Relaxed structures from a DFT study of an O vacancy near the interface of amorphous Al2O3 on amorphous SiO2

They can include metastable forms and reference structures, such as a clean host or a free molecule. Learned potentials proposed many of the starting structures, and made any amorphous part.

A periodic cell (Al52O147Si35, charge -1, net moment 1 μB), relaxed in r2SCAN:
234
Lattice="11 0 0 0 11 0 0 0 24.3453" pbc="T T T"
Al 2.392 8.417 0.037
Al 5.33 1.004 0.11
Al 2.48 2.921 0.13
O 2.876 6.361 0.193
Si 7.119 7.444 0.237
O 4.192 8.722 0.325
O 1.025 1.956 0.361
Si 8.909 5.202 0.42
O 4.049 2.16 0.496
Al 6.004 4.83 0.565
O 2.39 10.315 0.599
Al 0.882 0.217 0.776
Al 10.501 2.83 0.841
O 7.659 4.371 1.124
O 9.412 1.571 1.179
O 6.067 6.559 1.17
Al 9.845 7.809 1.232
O 8.08 8.345 1.239
Al 3.841 10.006 1.606
O 5.134 0.198 1.725
O 9.519 6.089 1.67
O 1.869 8.015 1.694
O 2.627 3.71 1.76
Al 2.379 6.329 1.925
O 5.436 4.112 2.052
Al 4.164 2.956 2.16
O 10.905 3.546 2.409
O 0.628 10.869 2.522
Al 8.495 1.28 2.572
O 10.515 8.549 2.617
Al 7.399 9.104 2.83
O 7.485 10.847 2.788
O 1.174 5.548 2.927
Al 5.423 6.784 2.907
O 5.784 8.476 2.94
Al 1.261 9.193 2.889
Al 7.127 4.12 2.984
Al 10.311 5.163 2.983
O 7.074 2.284 3.101
Al 1.508 3.695 3.188
O 3.678 6.44 3.183
O 3.073 9.865 3.179
Al 5.914 0.871 3.254
O 4.407 2.003 3.618
O 8.751 4.399 3.677
Al 0.315 0.882 3.928
O 1.652 2.003 3.884
O 6.355 5.616 3.914
O 9.591 1.356 3.968
O 8.372 8.375 4.078
O 10.173 6.264 4.336
Al 10.193 7.993 4.337
O 2.745 4.08 4.431
O 0.985 8.535 4.523
Al 3.859 10.267 4.69
O 5.537 10.835 4.674
Al 3.02 5.762 4.791
Al 3.146 2.338 4.976
Al 9.126 5.18 5.342
Al 9.404 2.357 5.42
O 10.872 3.294 5.413
O 0.237 10.89 5.45
O 2.982 0.522 5.588
O 3.552 8.784 5.62
Al 6.216 5.932 5.749
O 4.403 5.705 5.819
Al 7.879 8.207 5.795
O 8.365 3.636 6.045
O 7.997 6.381 6.001
Al 1.865 8.308 5.989
O 6.096 7.723 6.143
O 7.963 10.032 6.099
Al 6.491 0.021 6.223
O 1.989 6.572 6.156
O 9.829 8.346 6.175
Al 9.685 10.411 6.442
Al 1.587 0.137 6.582
O 6.55 1.66 6.602
O 9.481 1.217 6.745
O 3.527 2.947 6.664
O 10.29 5.461 6.725
Al 4.72 8.499 6.898
Al 10.991 3.915 7.022
O 6.1 4.585 7.006
Al 7.109 3.159 7.152
Al 4.339 4.533 7.262
O 5.586 9.979 7.254
O 1.675 9.505 7.351
Al 9.805 6.891 7.619
O 1.263 1.445 7.69
O 1.56 4.217 7.671
Al 1.839 5.926 7.904
Al 2.528 2.786 8.24
O 10.116 10.462 8.182
Al 10.506 1.298 8.337
O 3.561 5.852 8.338
O 10.129 3.098 8.364
O 0.441 6.965 8.46
O 8.745 8.106 8.505
O 3.974 8.732 8.52
O 8.708 5.683 8.743
O 7.362 3.289 8.948
O 4.26 3.573 8.948
Al 2.413 9.379 9.02
Al 5.697 9.591 8.999
Al 8.927 9.694 9.229
Al 8.983 4.036 9.34
O 7.312 10.371 9.318
Al 7.732 6.983 9.407
O 6.202 7.894 9.592
O 5.04 0.096 9.709
Al 5.827 3.625 9.831
O 1.917 2.717 9.92
O 2.416 10.86 9.955
Al 3.713 5.32 10.134
O 1.731 5.453 10.113
O 10.829 1.022 10.17
Al 0.645 6.88 10.25
O 1.868 8.205 10.304
O 5.598 5.268 10.382
Al 6.657 0.626 10.517
Al 1.578 1.234 10.815
O 9.525 9.854 10.833
O 8.291 1.205 10.91
O 9.806 4.15 10.874
O 5.913 2.365 11.081
O 7.754 6.717 11.132
O 3.976 6.859 11.101
Al 4.024 10.822 11.118
Si 9.651 0.401 11.205
Al 1.49 3.954 11.246
Al 5.839 6.955 11.216
O 10.276 7.251 11.18
O 3.301 4.145 11.645
Si 2.912 7.972 11.62
O 3.658 9.318 11.868
O 5.791 10.898 11.938
O 3.063 0.968 12.066
O 0.93 2.374 12.172
O 7.594 3.942 12.155
Si 9.014 7.067 12.162
Si 9.165 4.278 12.366
Si 6.447 2.927 12.58
O 0.897 4.97 12.563
O 10.199 0.611 12.71
O 5.967 7.789 12.736
O 1.97 7.374 12.766
O 9.247 5.73 13.035
Si 3.71 4.017 13.247
O 8.523 8.219 13.162
Si 10.783 2.012 13.303
O 5.305 3.829 13.263
O 9.708 3.179 13.381
Si 6.091 0.211 13.507
O 6.872 1.655 13.485
Si 1.647 5.967 13.557
Si 3.229 1.106 13.705
Si 7.01 8.344 13.848
O 3.095 2.695 13.98
O 3.092 5.311 13.991
O 6.868 9.978 14.127
O 4.647 0.51 14.173
O 2.121 0.217 14.46
O 0.179 1.789 14.838
O 0.724 6.331 14.8
O 6.88 7.657 15.266
Si 1.028 0.643 15.588
Si 6.515 6.221 16.146
O 0.138 10.414 16.076
Si 0.047 6.495 16.241
O 10.439 7.979 16.389
O 9.892 5.422 16.548
O 1.783 1.263 16.849
O 5.205 6.795 17.086
Si 10.657 9.345 17.198
O 1.192 6.286 17.353
O 7.635 6.506 17.439
O 8.605 1.409 17.728
O 1.601 3.698 17.705
Si 8.858 5.59 17.807
O 3.202 8.189 17.877
O 9.306 9.851 17.914
Si 8.049 10.867 17.96
Si 1.817 2.18 18.156
O 8.445 4.07 18.194
Si 1.771 5.172 18.349
Si 4.189 6.928 18.259
O 0.748 9.134 18.37
O 3.311 5.564 18.547
Si 8.212 2.612 18.751
O 3.263 1.995 18.862
Si 2.248 8.961 18.914
O 9.671 6.271 19.074
O 6.659 2.349 19.204
O 2.805 10.437 19.212
O 0.73 1.643 19.263
O 7.354 10.854 19.47
O 0.932 5.128 19.74
O 4.728 7.248 19.799
Si 3.376 0.759 19.906
Si 6.421 1.025 20.123
O 9.118 2.392 20.092
O 4.905 0.525 20.247
Si 10.562 5.774 20.325
O 2.318 8.104 20.303
Si 0.828 1.42 20.879
Si 3.67 7.518 20.994
O 2.411 1.134 21.191
O 9.631 4.739 21.163
Si 9.681 3.166 21.39
O 0.008 6.818 21.446
O 10.921 0.224 21.46
O 6.754 1.424 21.635
O 0.233 2.729 21.633
O 3.361 6.22 21.91
O 4.302 8.634 22
O 9.935 8.985 22.14
Si 0.028 7.888 22.627
Si 10.065 10.504 22.638
O 8.758 2.744 22.653
O 8.594 0.124 22.865
Si 7.751 1.496 22.883
O 1.529 8.403 22.919
O 2.49 4.088 23.248
Si 3.425 5.389 23.284
Si 5.044 9.162 23.297
O 5.127 10.736 23.33
O 6.459 8.38 23.489
O 4.957 4.933 23.59
O 8.011 6.267 23.875
O 10.516 7.38 24.08
O 10.782 10.458 24.076
O 6.845 1.762 24.196
O 10.062 4.255 24.261

A periodic cell (Al52O147Si35, charge -2), relaxed in r2SCAN:
234
Lattice="11 0 0 0 11 0 0 0 24.3453" pbc="T T T"
Al 2.392 8.427 0.018
Al 5.354 1.02 0.087
Al 2.486 2.916 0.104
O 2.886 6.372 0.181
Si 7.124 7.453 0.228
O 1.028 1.957 0.348
O 4.189 8.738 0.317
Si 8.924 5.221 0.41
O 4.059 2.163 0.473
Al 6.022 4.833 0.546
O 2.375 10.33 0.584
Al 0.858 0.221 0.767
Al 10.509 2.84 0.826
O 7.676 4.383 1.117
O 9.443 1.569 1.188
O 6.076 6.563 1.163
Al 9.859 7.828 1.207
O 8.088 8.355 1.227
Al 3.832 10.039 1.573
O 5.139 0.214 1.712
O 2.635 3.701 1.744
O 9.519 6.111 1.668
O 1.873 8.025 1.679
Al 2.388 6.343 1.908
O 5.449 4.111 2.033
Al 4.176 2.954 2.133
O 10.912 3.551 2.403
O 0.633 10.876 2.522
Al 8.502 1.282 2.563
O 10.525 8.553 2.606
Al 7.413 9.104 2.819
O 7.492 10.848 2.781
O 1.185 5.555 2.903
Al 5.433 6.785 2.896
Al 1.269 9.202 2.875
Al 7.138 4.123 2.967
Al 10.32 5.173 2.965
O 5.805 8.471 2.952
O 7.083 2.287 3.095
Al 5.92 0.876 3.24
Al 1.519 3.7 3.165
O 3.685 6.446 3.172
O 3.083 9.873 3.158
O 4.413 2.012 3.604
O 8.759 4.407 3.667
Al 0.317 0.892 3.922
O 1.656 2.01 3.875
O 6.358 5.612 3.904
O 9.59 1.354 3.968
O 8.388 8.379 4.069
O 10.191 6.264 4.329
Al 10.205 7.994 4.323
O 2.745 4.088 4.42
O 0.997 8.54 4.512
Al 3.865 10.271 4.671
O 5.542 10.842 4.665
Al 3.027 5.767 4.78
Al 3.149 2.345 4.96
Al 9.136 5.178 5.328
Al 9.405 2.35 5.422
O 10.876 3.279 5.417
O 0.241 10.895 5.445
O 2.986 0.524 5.572
O 3.562 8.789 5.606
Al 6.221 5.931 5.737
O 4.408 5.707 5.811
Al 7.889 8.206 5.782
O 8.369 3.636 6.036
O 8.004 6.379 5.985
Al 1.875 8.312 5.98
O 1.997 6.576 6.15
O 6.105 7.723 6.134
O 7.969 10.03 6.09
Al 6.498 0.02 6.213
O 9.839 8.345 6.165
Al 9.692 10.408 6.436
Al 1.595 0.14 6.572
O 6.557 1.659 6.594
O 3.528 2.948 6.649
O 9.48 1.212 6.747
O 10.297 5.457 6.714
Al 4.728 8.502 6.886
Al 10.996 3.911 7.019
O 6.104 4.584 6.993
Al 7.113 3.16 7.145
O 5.595 9.981 7.248
Al 4.343 4.529 7.253
O 1.684 9.509 7.341
Al 9.813 6.886 7.61
O 1.268 1.444 7.683
O 1.565 4.215 7.664
Al 1.844 5.924 7.9
Al 2.534 2.784 8.237
O 10.123 10.455 8.176
Al 10.512 1.294 8.336
O 3.565 5.839 8.334
O 10.131 3.095 8.359
O 0.445 6.961 8.452
O 8.751 8.102 8.495
O 3.978 8.729 8.504
O 8.713 5.678 8.725
O 7.364 3.288 8.94
O 4.266 3.554 8.932
Al 2.422 9.383 9.015
Al 5.701 9.583 8.996
Al 8.934 9.688 9.225
Al 8.984 4.032 9.334
O 7.317 10.358 9.322
Al 7.736 6.977 9.394
O 6.204 7.881 9.574
O 5.045 0.083 9.711
Al 5.827 3.611 9.828
O 1.918 2.715 9.915
O 2.422 10.862 9.948
Al 3.709 5.313 10.134
O 1.731 5.449 10.105
O 10.835 1.019 10.163
Al 0.649 6.878 10.245
O 1.871 8.204 10.29
O 5.591 5.255 10.372
Al 6.66 0.613 10.529
Al 1.585 1.233 10.819
O 9.542 9.847 10.823
O 8.298 1.192 10.904
O 9.805 4.143 10.866
O 5.915 2.354 11.075
O 7.753 6.697 11.114
O 3.976 6.856 11.085
Al 4.035 10.822 11.132
Si 9.661 0.394 11.202
Al 1.485 3.951 11.248
Al 5.841 6.94 11.203
O 10.269 7.239 11.16
O 3.297 4.146 11.64
Si 2.913 7.966 11.611
O 3.657 9.312 11.858
O 5.785 10.902 11.947
O 3.057 0.962 12.069
O 7.591 3.929 12.142
Si 9.011 7.054 12.15
O 0.927 2.374 12.166
Si 9.161 4.264 12.359
Si 6.445 2.916 12.582
O 0.891 4.971 12.559
O 10.214 0.602 12.702
O 1.962 7.367 12.745
O 5.966 7.774 12.714
O 9.244 5.718 13.022
O 8.519 8.211 13.134
O 5.301 3.828 13.247
Si 3.707 4.019 13.247
Si 10.787 2.002 13.309
O 9.704 3.163 13.368
Si 6.091 0.201 13.528
O 6.873 1.646 13.482
Si 1.633 5.971 13.562
Si 3.221 1.104 13.716
Si 7.008 8.32 13.839
O 3.091 2.697 13.973
O 3.083 5.315 13.982
O 6.858 9.947 14.101
O 4.641 0.51 14.173
O 2.112 0.221 14.464
O 0.185 1.789 14.838
O 0.712 6.354 14.793
O 6.89 7.587 15.228
Si 1.013 0.63 15.606
Si 6.495 6.176 16.132
O 0.141 10.393 16.068
Si 0.036 6.52 16.249
O 10.429 7.991 16.411
O 9.898 5.422 16.534
O 1.776 1.265 16.854
O 5.189 6.775 17.058
Si 10.598 9.375 17.236
O 1.202 6.281 17.334
O 7.61 6.416 17.418
O 8.619 1.381 17.713
O 1.604 3.695 17.71
Si 8.861 5.54 17.801
Si 7.847 10.8 17.789
O 3.213 8.199 17.872
O 9.294 9.893 17.954
Si 1.816 2.176 18.167
O 8.507 4.029 18.218
Si 4.191 6.934 18.245
Si 1.772 5.174 18.341
O 0.759 9.14 18.359
O 3.31 5.573 18.547
Si 8.246 2.54 18.735
O 3.266 2 18.863
Si 2.251 8.978 18.901
O 9.661 6.263 19.059
O 6.689 2.376 19.243
O 2.821 10.444 19.227
O 0.739 1.645 19.282
O 7.414 10.884 19.528
O 0.933 5.14 19.733
O 4.741 7.245 19.787
Si 3.405 0.769 19.912
Si 6.465 1.019 20.125
O 9.148 2.376 20.112
O 4.921 0.554 20.276
Si 10.556 5.777 20.307
O 2.327 8.108 20.291
Si 0.842 1.422 20.894
Si 3.677 7.522 20.97
O 2.428 1.144 21.2
O 9.653 4.746 21.179
Si 9.695 3.166 21.386
O 0.002 6.84 21.416
O 10.963 0.221 21.517
O 6.725 1.469 21.669
O 0.249 2.73 21.655
O 3.368 6.228 21.898
O 4.301 8.631 21.996
O 9.911 8.987 22.156
Si 0.017 7.891 22.607
Si 10.053 10.507 22.649
O 8.781 2.764 22.676
O 8.595 0.148 22.878
Si 7.754 1.525 22.875
O 1.515 8.413 22.913
O 2.496 4.099 23.242
Si 3.433 5.398 23.268
Si 5.045 9.169 23.282
O 5.126 10.741 23.332
O 6.459 8.388 23.486
O 4.965 4.943 23.582
O 8.011 6.272 23.866
O 10.518 7.356 24.062
O 10.745 10.424 24.111
O 6.874 1.776 24.223
O 10.088 4.28 24.27

A periodic cell (Al52O147Si35, charge -2), relaxed in r2SCAN:
234
Lattice="11 0 0 0 11 0 0 0 24.3453" pbc="T T T"
Al 2.394 8.443 0.037
Al 5.34 1.018 0.094
Al 2.477 2.922 0.119
O 2.864 6.373 0.185
Si 7.13 7.449 0.225
O 1.021 1.959 0.345
O 4.196 8.731 0.311
Si 8.902 5.196 0.41
O 4.052 2.169 0.474
Al 5.989 4.833 0.555
O 2.398 10.327 0.597
Al 0.883 0.222 0.768
Al 10.496 2.826 0.834
O 7.647 4.377 1.112
O 9.416 1.562 1.174
O 6.074 6.564 1.153
Al 9.859 7.796 1.225
O 8.097 8.348 1.223
Al 3.855 10.014 1.606
O 5.144 0.214 1.711
O 2.624 3.702 1.749
O 9.514 6.081 1.661
O 1.881 8.034 1.692
Al 2.376 6.343 1.917
O 5.428 4.116 2.044
Al 4.163 2.951 2.15
O 10.902 3.547 2.4
O 0.626 10.877 2.516
Al 8.501 1.285 2.572
O 10.524 8.544 2.607
Al 7.409 9.111 2.814
O 7.49 10.853 2.782
O 1.17 5.552 2.906
Al 5.428 6.8 2.893
O 5.788 8.495 2.905
Al 1.265 9.205 2.888
Al 7.121 4.127 2.981
Al 10.309 5.163 2.978
O 7.077 2.291 3.09
Al 5.918 0.88 3.249
Al 1.509 3.7 3.175
O 3.683 6.449 3.165
O 3.076 9.884 3.177
O 4.408 2.007 3.614
O 8.748 4.401 3.676
Al 0.319 0.888 3.928
O 1.651 2.014 3.884
O 6.354 5.628 3.903
O 9.596 1.367 3.968
O 8.376 8.385 4.07
O 10.171 6.27 4.328
Al 10.195 8.001 4.332
O 2.749 4.09 4.417
O 0.98 8.553 4.522
Al 3.859 10.292 4.691
O 5.543 10.846 4.673
Al 3.029 5.772 4.771
Al 3.148 2.356 4.976
Al 9.125 5.189 5.339
Al 9.401 2.367 5.42
O 10.868 3.308 5.42
O 0.244 10.907 5.458
O 2.988 0.549 5.594
O 3.553 8.809 5.622
Al 6.212 5.944 5.742
O 4.402 5.708 5.816
Al 7.875 8.216 5.784
O 7.991 6.388 5.993
Al 1.868 8.327 5.985
O 8.364 3.646 6.054
O 1.984 6.582 6.122
O 6.092 7.739 6.118
O 7.966 10.041 6.099
Al 6.494 0.032 6.223
O 9.826 8.347 6.178
Al 9.688 10.422 6.44
Al 1.596 0.158 6.591
O 6.543 1.668 6.622
O 9.48 1.229 6.747
O 3.518 2.974 6.672
O 10.288 5.476 6.724
Al 4.721 8.508 6.899
Al 10.984 3.928 7.029
O 6.099 4.603 7.017
Al 7.103 3.171 7.158
Al 4.338 4.55 7.265
O 5.595 9.987 7.259
O 1.674 9.521 7.358
Al 9.809 6.907 7.618
O 1.258 1.463 7.704
O 1.547 4.239 7.692
Al 1.842 5.955 7.847
Al 2.521 2.805 8.25
O 10.111 10.475 8.187
Al 10.499 1.309 8.337
O 3.546 5.868 8.342
O 10.124 3.109 8.374
O 0.449 6.96 8.466
O 8.757 8.114 8.526
O 3.985 8.751 8.536
O 8.712 5.692 8.746
O 7.357 3.299 8.962
O 4.251 3.599 8.966
Al 2.412 9.382 9.022
Al 5.694 9.604 9.005
Al 8.926 9.706 9.233
Al 8.978 4.047 9.344
O 7.311 10.384 9.332
Al 7.728 6.99 9.405
O 6.206 7.911 9.624
O 5.041 0.112 9.722
Al 5.821 3.637 9.839
O 1.921 2.728 9.938
O 2.412 10.854 9.98
Al 3.705 5.333 10.138
O 10.823 1.035 10.178
O 1.745 5.453 10.179
Al 0.661 6.876 10.247
O 1.874 8.21 10.322
O 5.597 5.277 10.404
Al 6.654 0.635 10.527
Al 1.576 1.239 10.817
O 9.521 9.864 10.841
O 8.283 1.217 10.935
O 9.783 4.152 10.889
O 5.905 2.389 11.107
O 7.769 6.723 11.136
O 3.984 6.869 11.12
Al 4.019 10.819 11.124
Si 9.647 0.411 11.212
Al 5.845 6.961 11.224
O 10.304 7.247 11.198
Al 1.508 3.956 11.278
Si 2.913 7.977 11.637
O 3.32 4.143 11.68
O 3.657 9.324 11.903
O 5.794 10.907 11.952
O 3.084 0.99 12.065
O 0.933 2.369 12.186
O 7.583 3.962 12.215
Si 9.032 7.066 12.16
Si 9.161 4.28 12.383
Si 6.437 2.934 12.604
O 0.908 4.944 12.62
O 10.193 0.615 12.72
O 1.983 7.367 12.79
O 5.987 7.75 12.774
O 9.251 5.735 13.049
O 8.547 8.224 13.161
Si 10.784 2.011 13.314
O 5.312 3.842 13.33
Si 3.71 4.018 13.277
O 9.71 3.181 13.395
Si 6.089 0.213 13.523
O 6.863 1.661 13.508
Si 1.65 5.968 13.59
Si 3.233 1.105 13.703
Si 7.042 8.35 13.844
O 3.102 2.691 14.004
O 3.097 5.31 14.034
O 6.864 9.967 14.124
O 4.644 0.503 14.188
O 2.113 0.208 14.424
O 0.184 1.787 14.847
O 0.724 6.355 14.826
O 6.956 7.608 15.255
Si 1.039 0.628 15.573
O 0.176 10.387 16.053
Si 0.017 6.514 16.257
O 10.413 7.993 16.424
O 9.836 5.449 16.522
O 1.828 1.259 16.809
Si 6.708 7.799 16.911
O 5.319 6.84 17.163
Si 10.625 9.386 17.216
O 1.144 6.256 17.377
O 8.504 1.427 17.64
O 7.768 6.706 17.569
O 1.546 3.668 17.71
Si 7.871 10.797 17.747
Si 8.857 5.598 17.825
O 3.176 8.136 17.848
O 9.317 9.951 17.911
Si 1.796 2.144 18.139
O 8.263 4.121 18.097
Si 1.782 5.141 18.333
Si 4.182 6.91 18.259
O 3.347 5.509 18.408
O 0.747 9.141 18.365
Si 8.144 2.615 18.657
O 3.233 2.006 18.874
Si 2.25 8.964 18.877
O 9.746 6.145 19.093
O 2.872 10.425 19.099
O 0.706 1.543 19.201
O 6.615 2.37 19.201
O 7.312 10.853 19.376
O 1.044 5.129 19.782
O 4.685 7.2 19.805
Si 3.377 0.734 19.874
O 9.119 2.503 19.976
Si 6.423 1 20.067
O 4.89 0.545 20.266
O 2.322 8.146 20.29
Si 10.649 5.733 20.361
Si 0.792 1.329 20.82
Si 3.646 7.532 21.003
O 2.365 1.016 21.145
O 9.73 4.73 21.242
Si 9.698 3.14 21.331
O 10.847 0.173 21.416
O 0.067 6.833 21.435
O 0.245 2.667 21.547
O 6.789 1.382 21.584
O 3.323 6.236 21.91
O 4.319 8.638 21.986
O 9.912 8.94 22.178
O 8.802 2.675 22.595
Si 0.052 7.88 22.637
Si 10.036 10.472 22.638
Si 7.753 1.466 22.845
O 8.565 0.073 22.9
O 1.545 8.432 22.909
O 2.478 4.095 23.24
Si 3.409 5.399 23.282
Si 5.054 9.17 23.288
O 5.133 10.743 23.32
O 6.467 8.386 23.477
O 4.946 4.952 23.575
O 8.03 6.278 23.861
O 6.845 1.783 24.148
O 10.575 7.351 24.093
O 10.798 10.461 24.053
O 10.042 4.238 24.248

A periodic cell (Al52O147Si35, charge -1, net moment 1 μB), relaxed in r2SCAN:
234
Lattice="11 0 0 0 11 0 0 0 24.3453" pbc="T T T"
Al 2.393 8.418 0.04
Al 5.333 1.008 0.102
Al 2.479 2.914 0.131
O 2.871 6.354 0.197
Si 7.123 7.432 0.23
O 4.197 8.708 0.344
O 1.029 1.948 0.368
Si 8.906 5.181 0.409
O 4.048 2.156 0.498
Al 6 4.818 0.556
O 2.399 10.31 0.604
Al 0.89 0.21 0.774
Al 10.502 2.816 0.842
O 7.654 4.362 1.124
O 9.418 1.557 1.185
O 6.069 6.548 1.164
Al 9.854 7.787 1.222
O 8.088 8.329 1.232
Al 3.852 10.007 1.606
O 5.142 0.203 1.724
O 9.521 6.068 1.662
O 1.87 8.01 1.696
O 2.627 3.704 1.763
Al 2.378 6.324 1.925
O 5.435 4.106 2.05
Al 4.164 2.949 2.159
O 10.909 3.541 2.406
O 0.631 10.863 2.523
Al 8.501 1.272 2.576
O 10.518 8.536 2.607
Al 7.409 9.096 2.82
O 7.491 10.84 2.789
O 1.178 5.544 2.934
Al 5.427 6.779 2.897
O 5.794 8.47 2.939
Al 1.264 9.189 2.884
Al 7.129 4.116 2.978
Al 10.311 5.154 2.981
O 7.079 2.279 3.101
Al 1.51 3.691 3.19
O 3.682 6.438 3.179
O 3.079 9.865 3.179
Al 5.919 0.869 3.252
O 4.41 2.001 3.621
O 8.752 4.39 3.681
Al 0.32 0.877 3.927
O 1.655 2 3.891
O 6.358 5.614 3.91
O 9.597 1.353 3.973
O 8.38 8.379 4.078
O 10.172 6.262 4.33
Al 10.196 7.991 4.33
O 2.748 4.077 4.435
O 0.985 8.539 4.521
Al 3.864 10.272 4.689
O 5.544 10.835 4.675
Al 3.023 5.761 4.782
Al 3.152 2.339 4.979
Al 9.129 5.183 5.341
Al 9.41 2.364 5.417
O 10.876 3.306 5.412
O 0.245 10.891 5.455
O 2.99 0.526 5.594
O 3.558 8.79 5.622
Al 6.219 5.936 5.743
O 4.406 5.706 5.814
Al 7.884 8.21 5.792
O 7.998 6.383 5.996
Al 1.87 8.316 5.983
O 8.374 3.641 6.053
O 1.993 6.578 6.145
O 6.101 7.726 6.148
O 7.971 10.035 6.1
Al 6.499 0.025 6.22
O 9.835 8.344 6.176
Al 9.692 10.418 6.44
Al 1.595 0.142 6.585
O 6.555 1.664 6.604
O 9.49 1.225 6.744
O 3.534 2.952 6.671
O 10.294 5.471 6.726
Al 4.726 8.508 6.899
Al 10.995 3.925 7.021
O 6.104 4.591 7.006
Al 7.112 3.164 7.151
Al 4.343 4.542 7.259
O 5.596 9.987 7.255
O 1.683 9.508 7.354
Al 9.815 6.904 7.616
O 1.27 1.451 7.693
O 1.565 4.227 7.673
Al 1.848 5.937 7.885
Al 2.531 2.795 8.242
O 10.124 10.469 8.181
Al 10.512 1.306 8.334
O 3.567 5.87 8.333
O 10.137 3.106 8.365
O 0.454 6.969 8.46
O 8.753 8.115 8.509
O 3.987 8.743 8.525
O 8.711 5.692 8.743
O 7.368 3.294 8.949
O 4.265 3.597 8.956
Al 2.424 9.385 9.021
Al 5.704 9.605 9.001
Al 8.932 9.705 9.226
Al 8.989 4.045 9.335
O 7.319 10.388 9.317
Al 7.738 6.993 9.409
O 6.214 7.914 9.612
O 5.049 0.113 9.711
Al 5.836 3.643 9.829
O 1.93 2.722 9.925
O 2.424 10.863 9.962
Al 3.726 5.333 10.129
O 1.753 5.456 10.125
O 10.835 1.031 10.169
Al 0.668 6.881 10.246
O 1.887 8.209 10.306
O 5.618 5.286 10.383
Al 6.665 0.642 10.516
Al 1.584 1.239 10.818
O 9.524 9.865 10.832
O 8.296 1.222 10.912
O 9.806 4.159 10.872
O 5.914 2.394 11.09
O 7.773 6.734 11.137
O 3.996 6.865 11.115
Al 4.033 10.832 11.12
Si 9.655 0.412 11.203
Al 5.858 6.968 11.229
O 10.302 7.256 11.178
Al 1.512 3.958 11.253
Si 2.928 7.979 11.624
O 3.324 4.151 11.652
O 3.685 9.322 11.867
O 5.803 10.921 11.941
O 3.075 0.978 12.067
O 0.94 2.378 12.176
O 7.601 3.967 12.179
Si 9.041 7.074 12.158
Si 9.179 4.285 12.367
Si 6.449 2.951 12.584
O 0.914 4.973 12.569
O 10.204 0.618 12.707
O 1.986 7.382 12.77
O 6.004 7.768 12.776
O 9.262 5.739 13.037
O 8.564 8.235 13.156
Si 10.791 2.013 13.308
O 5.324 3.869 13.296
Si 3.719 4.03 13.253
O 9.721 3.186 13.381
Si 6.102 0.235 13.511
O 6.872 1.683 13.493
Si 1.651 5.979 13.564
Si 3.239 1.112 13.708
Si 7.062 8.377 13.841
O 3.118 2.703 13.982
O 3.097 5.321 14.003
O 6.894 9.998 14.106
O 4.657 0.514 14.178
O 2.13 0.225 14.453
O 0.182 1.78 14.841
O 0.716 6.354 14.793
O 6.979 7.668 15.267
Si 1.036 0.632 15.591
O 0.186 10.377 16.061
Si 0.014 6.506 16.23
O 10.393 7.98 16.392
O 9.851 5.417 16.488
O 1.791 1.276 16.839
Si 6.795 7.839 16.927
O 5.329 7.035 17.184
Si 10.612 9.363 17.201
O 1.157 6.279 17.338
O 7.747 6.622 17.523
O 8.43 1.351 17.626
O 1.609 3.707 17.697
Si 8.865 5.545 17.788
Si 7.832 10.709 17.751
O 3.159 8.229 17.887
O 9.295 9.921 17.884
O 8.291 4.058 18.072
Si 1.811 2.184 18.153
Si 1.815 5.189 18.309
Si 4.184 7.014 18.271
O 3.373 5.593 18.376
O 0.694 9.104 18.382
Si 8.126 2.557 18.644
O 3.253 2.009 18.869
Si 2.19 8.986 18.927
O 9.754 6.137 19.036
O 0.718 1.643 19.246
O 6.603 2.327 19.216
O 2.729 10.468 19.206
O 7.252 10.783 19.354
O 1.067 5.171 19.756
O 4.678 7.256 19.828
Si 3.349 0.766 19.909
O 9.106 2.446 19.965
Si 6.394 0.947 20.061
O 4.86 0.492 20.254
Si 10.648 5.743 20.317
O 2.287 8.129 20.316
Si 0.799 1.383 20.858
Si 3.621 7.533 21.021
O 2.384 1.143 21.194
O 9.712 4.732 21.165
Si 9.638 3.151 21.308
O 10.932 0.149 21.422
O 0.022 6.839 21.414
O 6.758 1.284 21.588
O 0.162 2.658 21.623
O 3.326 6.218 21.916
O 4.271 8.63 22.03
O 9.902 8.959 22.182
O 8.663 2.781 22.548
Si 0.024 7.872 22.627
Si 10.075 10.488 22.636
Si 7.73 1.49 22.828
O 8.64 0.163 22.895
O 1.523 8.396 22.927
O 2.476 4.082 23.251
Si 3.411 5.382 23.286
Si 5.04 9.153 23.312
O 5.113 10.724 23.349
O 6.456 8.37 23.486
O 4.945 4.93 23.587
O 8.01 6.251 23.869
O 6.83 1.778 24.145
O 10.53 7.332 24.077
O 10.809 10.44 24.068
O 10.041 4.217 24.247
